Relaxed structures from a DFT study of Mg on Al's site at the 1/2⟨110⟩ edge dislocation in Al (Fm-3m)

They can include metastable forms and reference structures, such as a clean host or a free molecule. Learned potentials proposed many of the starting structures, and made any amorphous part.

The defect in the dipole's cell (Al743Mg), relaxed in PBEsol with the first 506 atoms held:
744
Lattice="44.2214 0 0 0.0733 27.8419 2.4589 0 0 9.8355" pbc="T T T"
Al 5.705 1.381 0.748
Al 17.616 1.38 0.744
Al 8.663 1.494 0.717
Al 11.652 1.538 0.703
Al 14.649 1.497 0.713
Al 41.128 0.952 0.814
Al 44.054 1.094 0.795
Al 2.763 1.239 0.775
Al 20.571 1.227 0.774
Al 29.549 7.71 0.784
Al 32.38 7.662 0.786
Al 35.214 7.672 0.785
Al 38.047 7.735 0.78
Al 26.724 7.805 0.781
Al 40.875 7.838 0.775
Al 23.913 7.932 0.781
Al 43.688 7.966 0.775
Al 2.254 8.104 0.787
Al 21.132 8.079 0.795
Al 18.395 8.247 0.841
Al 4.997 8.258 0.827
Al 7.69 8.405 0.917
Al 15.707 8.394 0.939
Al 10.361 8.413 1.019
Al 13.035 8.398 1.031
Al 7.086 3.719 1.524
Al 16.238 3.718 1.517
Al 10.112 3.793 1.476
Al 13.195 3.79 1.47
Al 39.597 3.172 1.621
Al 42.499 3.298 1.605
Al 1.188 3.435 1.587
Al 22.164 3.411 1.589
Al 4.118 3.578 1.564
Al 19.221 3.568 1.561
Al 30.992 10.008 1.591
Al 33.796 9.988 1.591
Al 36.602 10.023 1.591
Al 28.193 10.083 1.593
Al 39.405 10.11 1.591
Al 25.406 10.202 1.598
Al 42.198 10.234 1.595
Al 0.751 10.38 1.605
Al 22.637 10.352 1.61
Al 3.505 10.539 1.625
Al 19.889 10.521 1.634
Al 41.995 17.297 1.618
Al 0.529 17.454 1.637
Al 3.306 17.599 1.646
Al 20.097 17.596 1.641
Al 6.101 17.719 1.649
Al 17.312 17.719 1.646
Al 8.904 17.8 1.65
Al 11.71 17.828 1.65
Al 14.514 17.8 1.649
Al 6.241 10.697 1.658
Al 17.155 10.689 1.668
Al 8.977 10.79 1.696
Al 11.7 10.8 1.716
Al 14.421 10.78 1.704
Al 11.655 6.036 2.095
Al 8.524 6.027 2.199
Al 14.783 6.018 2.173
Al 5.454 5.922 2.335
Al 17.883 5.912 2.322
Al 32.364 5.342 2.441
Al 29.497 5.393 2.436
Al 35.23 5.352 2.439
Al 38.097 5.42 2.431
Al 26.625 5.492 2.425
Al 40.967 5.527 2.42
Al 23.745 5.62 2.411
Al 43.842 5.652 2.407
Al 2.512 5.784 2.388
Al 20.845 5.761 2.386
Al 37.968 12.394 2.403
Al 40.745 12.508 2.413
Al 43.51 12.657 2.426
Al 2.047 12.819 2.445
Al 21.346 12.799 2.448
Al 1.468 26.739 2.443
Al 4.394 26.88 2.424
Al 19.069 26.879 2.423
Al 7.321 27.003 2.404
Al 16.133 27.007 2.401
Al 4.802 12.976 2.467
Al 18.598 12.964 2.473
Al 7.563 13.094 2.491
Al 10.326 13.146 2.512
Al 13.083 13.143 2.515
Al 15.841 13.085 2.497
Al 43.249 19.729 2.456
Al 1.818 19.867 2.466
Al 4.633 19.992 2.464
Al 18.784 19.995 2.46
Al 7.463 20.091 2.46
Al 10.297 20.148 2.455
Al 13.13 20.15 2.454
Al 15.961 20.096 2.456
Al 42.76 26.595 2.463
Al 1.297 1.166 3.244
Al 4.233 1.311 3.221
Al 19.095 1.305 3.219
Al 7.181 1.444 3.191
Al 16.135 1.446 3.186
Al 10.153 1.526 3.166
Al 13.155 1.528 3.164
Al 30.964 7.679 3.245
Al 33.797 7.66 3.245
Al 36.631 7.697 3.241
Al 28.135 7.753 3.241
Al 39.463 7.782 3.236
Al 25.316 7.866 3.239
Al 42.284 7.9 3.233
Al 0.865 8.034 3.237
Al 22.517 8.003 3.244
Al 42.077 14.936 3.246
Al 39.665 0.886 3.283
Al 42.591 1.023 3.263
Al 3.632 8.179 3.261
Al 19.757 8.16 3.271
Al 6.349 8.34 3.325
Al 17.047 8.333 3.343
Al 0.611 15.098 3.266
Al 20.027 15.244 3.281
Al 3.373 15.255 3.282
Al 6.145 15.385 3.292
Al 17.263 15.379 3.293
Al 8.927 15.467 3.3
Al 11.709 15.494 3.305
Al 14.488 15.464 3.302
Al 0.233 22.114 3.297
Al 3.112 22.243 3.283
Al 5.983 22.359 3.272
Al 8.851 22.444 3.263
Al 14.583 22.448 3.261
Al 17.453 22.364 3.269
Al 11.717 22.477 3.258
Al 9.027 8.428 3.433
Al 11.697 8.394 3.499
Al 14.37 8.41 3.452
Al 11.652 3.796 3.923
Al 2.65 3.506 4.036
Al 20.697 3.488 4.035
Al 17.735 3.647 4
Al 5.596 3.651 4.005
Al 8.59 3.769 3.958
Al 14.726 3.768 3.95
Al 32.394 9.991 4.05
Al 35.199 9.999 4.049
Al 38.005 10.061 4.05
Al 38.147 3.118 4.088
Al 41.047 3.233 4.072
Al 23.627 3.337 4.059
Al 43.952 3.366 4.055
Al 29.592 10.04 4.051
Al 26.798 10.138 4.054
Al 40.803 10.168 4.051
Al 24.019 10.274 4.062
Al 43.587 10.305 4.057
Al 21.261 10.434 4.079
Al 2.13 10.458 4.072
Al 4.874 10.62 4.099
Al 18.521 10.609 4.109
Al 15.787 10.747 4.146
Al 7.609 10.757 4.136
Al 43.371 17.377 4.088
Al 1.915 17.529 4.102
Al 4.702 17.663 4.107
Al 18.706 17.662 4.103
Al 7.502 17.765 4.108
Al 10.307 17.821 4.109
Al 13.113 17.821 4.108
Al 15.914 17.766 4.107
Al 42.873 24.327 4.119
Al 1.567 24.467 4.101
Al 4.472 24.598 4.084
Al 18.979 24.6 4.082
Al 7.372 24.71 4.068
Al 16.072 24.715 4.065
Al 10.271 24.779 4.057
Al 13.17 24.782 4.056
Al 10.341 10.801 4.169
Al 13.059 10.794 4.173
Al 10.096 6.039 4.586
Al 13.213 6.032 4.57
Al 6.968 5.985 4.738
Al 16.353 5.978 4.715
Al 19.376 5.836 4.822
Al 3.973 5.853 4.828
Al 11.724 27.094 4.846
Al 33.797 5.339 4.899
Al 28.062 5.438 4.89
Al 30.931 5.361 4.898
Al 36.663 5.38 4.894
Al 39.532 5.47 4.885
Al 25.187 5.554 4.878
Al 42.403 5.588 4.873
Al 1.063 5.718 4.858
Al 22.299 5.689 4.859
Al 39.358 12.445 4.867
Al 42.129 12.58 4.878
Al 0.669 12.738 4.894
Al 22.72 12.714 4.894
Al 3.424 12.899 4.914
Al 19.973 12.884 4.919
Al 6.181 13.042 4.938
Al 17.221 13.032 4.944
Al 0.419 19.799 4.922
Al 3.223 19.931 4.925
Al 6.047 20.046 4.921
Al 17.374 20.05 4.917
Al 8.88 20.126 4.916
Al 14.546 20.129 4.914
Al 11.713 20.156 4.913
Al 41.292 26.522 4.933
Al 44.226 26.667 4.911
Al 2.931 26.811 4.892
Al 20.538 26.804 4.893
Al 5.857 26.946 4.872
Al 17.601 26.947 4.871
Al 8.787 27.05 4.854
Al 14.664 27.054 4.852
Al 8.945 13.128 4.961
Al 14.462 13.121 4.967
Al 11.705 13.151 4.976
Al 8.663 1.494 5.635
Al 11.652 1.538 5.621
Al 14.649 1.497 5.631
Al 41.128 0.952 5.732
Al 44.054 1.094 5.713
Al 2.763 1.239 5.692
Al 20.571 1.227 5.692
Al 5.705 1.381 5.666
Al 17.616 1.38 5.662
Al 29.549 7.71 5.702
Al 32.38 7.662 5.704
Al 35.214 7.672 5.702
Al 38.047 7.735 5.698
Al 26.724 7.805 5.698
Al 40.875 7.838 5.693
Al 23.913 7.932 5.698
Al 43.688 7.966 5.693
Al 2.254 8.104 5.704
Al 21.132 8.079 5.712
Al 4.997 8.258 5.745
Al 40.7 14.858 5.694
Al 43.454 15.017 5.716
Al 1.99 15.178 5.734
Al 21.405 15.164 5.73
Al 4.758 15.325 5.746
Al 18.647 15.317 5.747
Al 1.674 22.179 5.749
Al 4.548 22.304 5.736
Al 18.89 22.308 5.734
Al 7.418 22.407 5.726
Al 16.018 22.412 5.723
Al 10.284 22.468 5.719
Al 13.15 22.47 5.718
Al 18.395 8.247 5.759
Al 7.69 8.405 5.835
Al 7.536 15.433 5.756
Al 15.876 15.428 5.757
Al 10.318 15.488 5.762
Al 13.099 15.486 5.763
Al 43.008 22.048 5.767
Al 10.361 8.413 5.937
Al 13.035 8.397 5.948
Al 15.707 8.394 5.856
Al 7.086 3.719 6.442
Al 16.238 3.718 6.435
Al 10.112 3.792 6.393
Al 13.195 3.789 6.388
Al 39.597 3.172 6.539
Al 42.499 3.298 6.522
Al 1.188 3.435 6.505
Al 22.164 3.411 6.507
Al 4.118 3.578 6.481
Al 19.221 3.568 6.479
Al 30.992 10.008 6.509
Al 33.796 9.988 6.508
Al 36.602 10.023 6.508
Al 28.193 10.083 6.511
Al 39.405 10.11 6.509
Al 25.406 10.202 6.516
Al 42.198 10.234 6.512
Al 0.751 10.38 6.522
Al 22.637 10.352 6.528
Al 3.505 10.539 6.543
Al 41.995 17.297 6.536
Al 5.922 24.658 6.534
Al 17.525 24.662 6.532
Al 8.822 24.752 6.52
Al 11.72 24.79 6.514
Al 14.621 24.756 6.518
Al 19.889 10.521 6.552
Al 6.241 10.697 6.576
Al 17.155 10.689 6.586
Al 8.977 10.79 6.614
Al 11.7 10.8 6.634
Al 14.421 10.78 6.622
Al 0.529 17.454 6.555
Al 3.306 17.599 6.564
Al 20.097 17.596 6.559
Al 6.101 17.719 6.567
Al 17.312 17.719 6.564
Al 8.904 17.8 6.567
Al 11.71 17.828 6.567
Al 14.514 17.8 6.566
Al 0.112 24.398 6.568
Al 3.02 24.534 6.551
Al 11.655 6.036 7.013
Al 8.525 6.027 7.116
Al 14.782 6.018 7.09
Al 17.883 5.912 7.24
Al 38.097 5.42 7.349
Al 26.625 5.492 7.343
Al 40.967 5.527 7.338
Al 23.745 5.62 7.328
Al 43.842 5.652 7.325
Al 2.512 5.784 7.306
Al 20.845 5.761 7.304
Al 5.454 5.922 7.253
Al 37.968 12.394 7.321
Al 40.745 12.508 7.331
Al 43.51 12.657 7.344
Al 4.394 26.88 7.342
Al 19.069 26.879 7.341
Al 7.321 27.003 7.321
Al 16.133 27.007 7.319
Al 10.255 27.081 7.307
Al 13.195 27.084 7.307
Al 32.364 5.342 7.358
Al 29.497 5.393 7.354
Al 35.23 5.352 7.356
Al 2.047 12.819 7.362
Al 21.346 12.799 7.365
Al 4.802 12.976 7.385
Al 18.598 12.964 7.391
Al 7.563 13.094 7.408
Al 10.326 13.146 7.43
Al 13.083 13.143 7.433
Al 15.841 13.085 7.415
Al 43.249 19.729 7.374
Al 1.818 19.867 7.383
Al 4.633 19.992 7.382
Al 18.784 19.995 7.377
Al 7.463 20.091 7.377
Al 10.297 20.148 7.373
Al 13.13 20.15 7.372
Al 15.961 20.096 7.374
Al 42.76 26.595 7.38
Al 1.468 26.739 7.361
Al 4.233 1.311 8.139
Al 19.095 1.305 8.136
Al 7.181 1.444 8.108
Al 16.135 1.446 8.104
Al 10.153 1.526 8.083
Al 13.154 1.528 8.081
Al 39.665 0.886 8.2
Al 42.591 1.023 8.18
Al 1.297 1.166 8.161
Al 30.964 7.68 8.162
Al 33.797 7.66 8.162
Al 36.631 7.697 8.159
Al 28.135 7.753 8.158
Al 39.463 7.782 8.153
Al 25.316 7.866 8.156
Al 42.284 7.9 8.15
Al 0.865 8.034 8.155
Al 22.518 8.003 8.161
Al 3.632 8.179 8.178
Al 19.757 8.159 8.188
Al 6.349 8.34 8.242
Al 42.077 14.936 8.164
Al 0.611 15.098 8.184
Al 20.027 15.244 8.198
Al 3.373 15.255 8.199
Al 6.145 15.385 8.21
Al 17.263 15.379 8.211
Al 8.927 15.467 8.218
Al 11.709 15.494 8.223
Al 14.488 15.464 8.22
Al 0.233 22.114 8.215
Al 3.112 22.243 8.201
Al 5.983 22.359 8.19
Al 8.851 22.444 8.18
Al 14.583 22.448 8.178
Al 17.453 22.364 8.187
Al 11.717 22.477 8.176
Al 17.047 8.334 8.26
Al 9.026 8.428 8.35
Al 11.697 8.394 8.416
Al 14.37 8.41 8.369
Al 11.652 3.796 8.841
Al 17.735 3.647 8.917
Al 5.597 3.651 8.922
Al 8.59 3.769 8.875
Al 14.726 3.768 8.867
Al 38.147 3.118 9.005
Al 41.047 3.233 8.989
Al 23.627 3.337 8.976
Al 43.952 3.366 8.972
Al 2.649 3.506 8.953
Al 20.697 3.488 8.953
Al 29.592 10.04 8.968
Al 32.394 9.991 8.967
Al 35.199 9.999 8.967
Al 26.798 10.138 8.971
Al 38.005 10.061 8.967
Al 40.803 10.168 8.969
Al 24.019 10.274 8.979
Al 43.587 10.305 8.975
Al 21.261 10.434 8.996
Al 2.13 10.458 8.99
Al 4.874 10.62 9.017
Al 18.522 10.609 9.026
Al 43.371 17.377 9.005
Al 1.915 17.529 9.019
Al 4.702 17.663 9.024
Al 18.706 17.662 9.021
Al 7.502 17.765 9.025
Al 10.307 17.821 9.026
Al 13.113 17.821 9.025
Al 15.914 17.766 9.024
Al 42.874 24.327 9.037
Al 1.567 24.467 9.018
Al 4.472 24.598 9.001
Al 18.979 24.6 8.999
Al 7.372 24.71 8.985
Al 16.072 24.715 8.983
Al 10.271 24.779 8.975
Al 13.17 24.782 8.974
Al 15.787 10.747 9.063
Al 7.609 10.757 9.053
Al 10.341 10.801 9.086
Al 13.059 10.794 9.09
Al 10.095 6.039 9.503
Al 13.213 6.032 9.488
Al 16.352 5.978 9.631
Al 19.376 5.836 9.739
Al 3.973 5.853 9.745
Al 6.968 5.985 9.654
Al 33.797 5.339 9.816
Al 28.062 5.438 9.807
Al 30.931 5.361 9.815
Al 36.663 5.38 9.811
Al 39.532 5.47 9.802
Al 25.187 5.554 9.795
Al 42.403 5.588 9.79
Al 1.063 5.718 9.775
Al 22.299 5.689 9.777
Al 39.358 12.445 9.784
Al 42.129 12.58 9.795
Al 0.669 12.738 9.811
Al 22.72 12.714 9.812
Al 3.424 12.899 9.832
Al 19.973 12.884 9.837
Al 0.419 19.799 9.839
Al 3.223 19.932 9.842
Al 6.047 20.046 9.838
Al 17.374 20.05 9.834
Al 8.88 20.126 9.833
Al 14.546 20.129 9.831
Al 11.713 20.156 9.83
Al 44.226 26.667 9.828
Al 2.931 26.811 9.81
Al 20.538 26.804 9.81
Al 5.857 26.946 9.79
Al 17.601 26.948 9.788
Al 8.787 27.05 9.771
Al 11.724 27.094 9.764
Al 14.664 27.054 9.77
Al 6.181 13.042 9.855
Al 17.221 13.032 9.861
Al 8.945 13.128 9.878
Al 14.462 13.122 9.884
Al 11.705 13.151 9.893
Al 41.292 26.522 9.85
Al 40.7 14.858 10.611
Al 43.454 15.017 10.633
Al 21.405 15.164 10.648
Al 7.418 22.407 10.643
Al 16.018 22.412 10.64
Al 10.284 22.468 10.636
Al 13.15 22.47 10.635
Al 1.99 15.178 10.651
Al 4.758 15.325 10.664
Al 18.647 15.317 10.664
Al 7.536 15.433 10.673
Al 15.876 15.428 10.674
Al 10.318 15.488 10.68
Al 13.099 15.486 10.681
Al 43.008 22.048 10.684
Al 1.674 22.179 10.666
Al 4.548 22.304 10.654
Al 18.89 22.308 10.651
Al 17.525 24.662 11.449
Al 8.822 24.751 11.437
Al 11.72 24.79 11.431
Al 14.621 24.756 11.435
Al 0.112 24.398 11.485
Al 3.02 24.534 11.468
Al 5.922 24.658 11.452
Al 10.255 27.081 12.225
Al 13.195 27.084 12.224
Al 32.331 0.727 0.849
Al 35.274 0.747 0.848
Al 29.39 0.797 0.836
Al 38.204 0.828 0.833
Al 26.45 0.925 0.818
Al 23.513 1.071 0.797
Al 31.079 16.999 1.54
Al 33.797 17.01 1.524
Al 36.523 17.03 1.55
Al 33.799 3.028 1.642
Al 27.994 3.141 1.626
Al 30.899 3.052 1.638
Al 36.699 3.075 1.636
Al 25.084 3.268 1.61
Al 28.339 17.1 1.567
Al 39.258 17.136 1.587
Al 25.609 17.274 1.606
Al 22.863 17.443 1.629
Al 32.45 19.411 2.215
Al 35.127 19.394 2.232
Al 29.772 19.352 2.333
Al 37.801 19.425 2.338
Al 32.406 12.321 2.395
Al 35.188 12.331 2.396
Al 29.626 12.373 2.4
Al 26.853 12.48 2.41
Al 24.095 12.63 2.425
Al 27.095 19.546 2.402
Al 40.499 19.578 2.42
Al 24.368 19.717 2.446
Al 22.005 26.728 2.445
Al 21.591 19.865 2.459
Al 30.88 26.312 2.522
Al 33.895 26.29 2.535
Al 36.87 26.338 2.517
Al 27.898 26.43 2.498
Al 39.822 26.452 2.488
Al 24.947 26.575 2.468
Al 22.043 1.149 3.245
Al 31.04 14.675 3.194
Al 33.799 14.66 3.184
Al 36.559 14.693 3.2
Al 28.278 14.763 3.213
Al 39.322 14.789 3.223
Al 25.525 14.91 3.237
Al 33.799 0.722 3.307
Al 30.86 0.752 3.302
Al 36.74 0.78 3.301
Al 27.923 0.853 3.285
Al 24.983 0.996 3.267
Al 22.779 15.08 3.261
Al 26.124 21.962 3.339
Al 41.552 21.98 3.323
Al 23.208 22.109 3.301
Al 20.326 22.245 3.282
Al 38.579 21.845 3.402
Al 29.1 21.806 3.474
Al 35.478 21.778 3.546
Al 32.415 21.779 3.633
Al 29.709 17.037 4.019
Al 32.438 17.009 3.985
Al 35.157 17.012 3.991
Al 37.891 17.071 4.027
Al 26.974 17.182 4.048
Al 32.349 3.03 4.1
Al 35.248 3.042 4.099
Al 29.448 3.089 4.091
Al 26.541 3.2 4.077
Al 40.625 17.216 4.063
Al 24.237 17.359 4.079
Al 21.482 17.522 4.095
Al 39.935 24.183 4.148
Al 24.818 24.311 4.124
Al 21.89 24.461 4.102
Al 30.803 24.009 4.177
Al 33.925 24.032 4.241
Al 36.953 24.06 4.19
Al 27.773 24.161 4.168
Al 31.123 19.396 4.708
Al 33.799 19.408 4.668
Al 36.466 19.388 4.741
Al 28.439 19.445 4.829
Al 39.146 19.496 4.844
Al 31.016 12.34 4.857
Al 33.797 12.319 4.853
Al 28.238 12.42 4.864
Al 36.579 12.354 4.858
Al 25.472 12.552 4.875
Al 25.738 19.634 4.891
Al 41.869 19.656 4.902
Al 22.984 19.793 4.915
Al 20.19 19.932 4.92
Al 26.421 26.499 4.941
Al 23.476 26.651 4.914
Al 32.373 26.275 4.983
Al 35.389 26.304 4.989
Al 29.394 26.353 4.965
Al 38.348 26.388 4.961
Al 32.42 14.662 5.643
Al 35.179 14.668 5.647
Al 26.451 0.923 5.734
Al 23.513 1.071 5.715
Al 29.658 14.711 5.663
Al 37.941 14.732 5.67
Al 26.9 14.831 5.684
Al 24.153 14.995 5.709
Al 21.766 22.178 5.749
Al 32.33 0.728 5.765
Al 35.27 0.741 5.764
Al 29.391 0.796 5.754
Al 38.204 0.828 5.751
Al 27.613 21.885 5.844
Al 40.08 21.91 5.811
Al 24.665 22.037 5.775
Al 37.036 21.796 5.933
Al 30.751 21.79 5.975
Al 33.93 21.774 6.064
Al 33.801 17.002 6.443
Al 27.994 3.14 6.543
Al 25.084 3.267 6.527
Al 31.077 17.018 6.452
Al 36.524 17.029 6.466
Al 28.341 17.103 6.493
Al 39.258 17.136 6.504
Al 25.609 17.274 6.524
Al 22.863 17.443 6.547
Al 33.799 3.027 6.559
Al 30.899 3.052 6.556
Al 36.698 3.074 6.553
Al 29.288 24.089 6.629
Al 38.449 24.114 6.625
Al 26.292 24.235 6.599
Al 41.409 24.256 6.591
Al 23.352 24.387 6.571
Al 20.433 24.532 6.551
Al 32.347 24.017 6.668
Al 35.444 24.032 6.678
Al 32.466 19.398 7.119
Al 29.793 19.407 7.213
Al 35.137 19.389 7.153
Al 32.406 12.321 7.312
Al 35.188 12.329 7.314
Al 29.625 12.372 7.319
Al 26.852 12.48 7.327
Al 24.095 12.632 7.343
Al 37.805 19.423 7.255
Al 27.106 19.549 7.326
Al 40.501 19.578 7.339
Al 24.372 19.717 7.366
Al 21.593 19.865 7.378
Al 30.881 26.308 7.438
Al 33.883 26.278 7.445
Al 36.872 26.337 7.436
Al 27.904 26.423 7.41
Al 39.822 26.452 7.405
Al 24.946 26.575 7.385
Al 22.005 26.728 7.362
Al 31.04 14.676 8.109
Al 33.801 14.652 8.1
Al 36.56 14.693 8.118
Al 28.276 14.759 8.131
Al 39.322 14.789 8.141
Al 33.802 0.725 8.227
Al 30.86 0.755 8.221
Al 36.739 0.778 8.217
Al 27.92 0.855 8.204
Al 24.983 0.996 8.183
Al 22.043 1.149 8.163
Al 25.526 14.914 8.155
Al 22.779 15.081 8.179
Al 41.552 21.98 8.241
Al 23.211 22.109 8.218
Al 20.327 22.244 8.2
Al 29.138 21.835 8.323
Al 38.578 21.845 8.318
Al 26.127 21.966 8.258
Al 32.35 21.775 8.459
Al 35.472 21.776 8.474
Al 29.705 17.038 8.926
Al 32.449 16.988 8.9
Al 35.161 17.012 8.911
Al 37.892 17.07 8.945
Al 32.349 3.03 9.019
Al 35.249 3.043 9.016
Al 29.447 3.089 9.011
Al 26.54 3.201 8.994
Al 26.978 17.193 8.969
Al 40.625 17.215 8.981
Al 24.239 17.361 8.996
Al 21.483 17.522 9.013
Al 24.817 24.314 9.042
Al 21.89 24.46 9.019
Al 30.816 24.046 9.121
Al 33.898 24.019 9.135
Al 36.954 24.06 9.11
Al 27.78 24.16 9.071
Al 39.934 24.183 9.064
Al 31.141 19.313 9.599
Al 33.799 19.42 9.582
Al 36.468 19.385 9.66
Al 28.475 19.49 9.739
Al 31.016 12.341 9.774
Al 33.797 12.318 9.772
Al 28.238 12.419 9.782
Al 36.579 12.355 9.776
Al 25.472 12.552 9.793
Al 39.147 19.495 9.763
Al 25.752 19.637 9.806
Al 41.869 19.656 9.82
Al 22.988 19.793 9.832
Al 20.192 19.932 9.837
Al 23.475 26.651 9.832
Al 32.383 26.288 9.904
Al 35.382 26.299 9.901
Al 29.387 26.363 9.884
Al 38.349 26.388 9.88
Al 26.422 26.499 9.856
Al 29.658 14.711 10.579
Al 32.421 14.658 10.562
Al 35.178 14.67 10.566
Al 37.941 14.733 10.588
Al 26.899 14.83 10.6
Al 24.152 14.995 10.626
Al 40.079 21.911 10.729
Al 24.661 22.037 10.692
Al 21.766 22.177 10.666
Al 27.608 21.896 10.755
Mg 30.757 21.753 10.927
Al 37.04 21.798 10.851
Al 33.919 21.785 10.966
Al 38.451 24.115 11.545
Al 26.287 24.239 11.516
Al 41.408 24.256 11.507
Al 23.349 24.387 11.488
Al 20.433 24.532 11.468
Al 35.443 24.035 11.588
Al 29.254 24.108 11.566
Al 32.392 24.051 11.61
